Relaxed crystal structures

Fe2MnSn (Cmcm), relaxed in PBE:
{"group": "Cmcm", "cell": {"a": 5.434, "b": 9.512, "c": 4.367}, "sites": [["Sn", "4c", 0, 0.3371, 0.25], ["Mn", "4c", 0, 0.8349, 0.25], ["Fe", "8g", 0.2199, 0.073, 0.25]]}

Mn3CoNi3Sn (Pmm2), relaxed in PBE:
{"group": "Pmm2", "cell": {"a": 4.175, "b": 4.166, "c": 6.025}, "sites": [["Sn", "1a", 0, 0, 0], ["Mn", "1d", 0.5, 0.5, -0.0039], ["Mn", "1a", 0, 0, 0.4988], ["Mn", "1d", 0.5, 0.5, 0.4984], ["Ni", "1b", 0, 0.5, 0.2659], ["Ni", "1b", 0, 0.5, 0.7304], ["Ni", "1c", 0.5, 0, 0.2627], ["Co", "1c", 0.5, 0, 0.7351]]}

Gd6MnSn2 (P-62m), relaxed in PBE:
{"group": "P-62m", "cell": {"a": 8.262, "c": 4.383}, "sites": [["Gd", "3f", 0.5947, 0, 0], ["Gd", "3g", 0.2411, 0, 0.5], ["Mn", "1a", 0, 0, 0], ["Sn", "2d", "1/3", "2/3", 0.5]]}

Mn2Fe2Co5Sn (R-3m), relaxed in PBE:
{"group": "R-3m", "cell": {"a": 4.109, "c": 25.449}, "sites": [["Sn", "3a", 0, 0, 0], ["Co", "6c", 0, 0, 0.1052], ["Fe", "6c", 0, 0, 0.1992], ["Co", "6c", 0, 0, 0.2944], ["Mn", "6c", 0, 0, 0.4022], ["Co", "3b", 0, 0, 0.5]]}

Mn2Fe4Co3Sn (R3m), relaxed in PBE:
{"group": "R3m", "cell": {"a": 4.101, "c": 25.528}, "sites": [["Sn", "3a", 0, 0, 0], ["Fe", "3a", 0, 0, 0.1051], ["Fe", "3a", 0, 0, 0.1999], ["Co", "3a", 0, 0, 0.2942], ["Mn", "3a", 0, 0, 0.4012], ["Fe", "3a", 0, 0, 0.4991], ["Mn", "3a", 0, 0, 0.5985], ["Co", "3a", 0, 0, 0.706], ["Fe", "3a", 0, 0, 0.8009], ["Co", "3a", 0, 0, 0.8953]]}

Mn4Co4NiSn (R3m), relaxed in PBE:
{"group": "R3m", "cell": {"a": 4.13, "c": 25.483}, "sites": [["Sn", "3a", 0, 0, 0], ["Ni", "3a", 0, 0, 0.1037], ["Mn", "3a", 0, 0, 0.2004], ["Co", "3a", 0, 0, 0.2959], ["Mn", "3a", 0, 0, 0.402], ["Co", "3a", 0, 0, 0.5002], ["Mn", "3a", 0, 0, 0.5978], ["Co", "3a", 0, 0, 0.7054], ["Mn", "3a", 0, 0, 0.8026], ["Co", "3a", 0, 0, 0.8973]]}

Mn3Co3NiSn (Pmm2), relaxed in PBE:
{"group": "Pmm2", "cell": {"a": 4.149, "b": 4.142, "c": 5.953}, "sites": [["Sn", "1a", 0, 0, 0], ["Mn", "1d", 0.5, 0.5, -0.0047], ["Mn", "1a", 0, 0, 0.5043], ["Mn", "1d", 0.5, 0.5, 0.5042], ["Ni", "1b", 0, 0.5, 0.2673], ["Co", "1b", 0, 0.5, 0.7349], ["Co", "1c", 0.5, 0, 0.2648], ["Co", "1c", 0.5, 0, 0.7369]]}

Mn2Co2NiSn (P-3m1), relaxed in PBE:
{"group": "P-3m1", "cell": {"a": 4.192, "c": 5.201}, "sites": [["Sn", "1a", 0, 0, 0], ["Co", "2d", "1/3", "2/3", 0.186], ["Mn", "2d", "1/3", "2/3", 0.6672], ["Ni", "1b", 0, 0, 0.5]]}

Mn4Co4NiSn (R-3m), relaxed in PBE:
{"group": "R-3m", "cell": {"a": 4.13, "c": 25.478}, "sites": [["Sn", "3a", 0, 0, 0], ["Mn", "6c", 0, 0, 0.1996], ["Mn", "6c", 0, 0, 0.4014], ["Co", "6c", 0, 0, 0.1035], ["Co", "6c", 0, 0, 0.2952], ["Ni", "3b", 0, 0, 0.5]]}

Mn4Co4CuSn (R-3m), relaxed in PBE:
{"group": "R-3m", "cell": {"a": 4.145, "c": 25.534}, "sites": [["Sn", "3a", 0, 0, 0], ["Mn", "6c", 0, 0, 0.2005], ["Mn", "6c", 0, 0, 0.4009], ["Co", "6c", 0, 0, 0.1035], ["Co", "6c", 0, 0, 0.2952], ["Cu", "3b", 0, 0, 0.5]]}
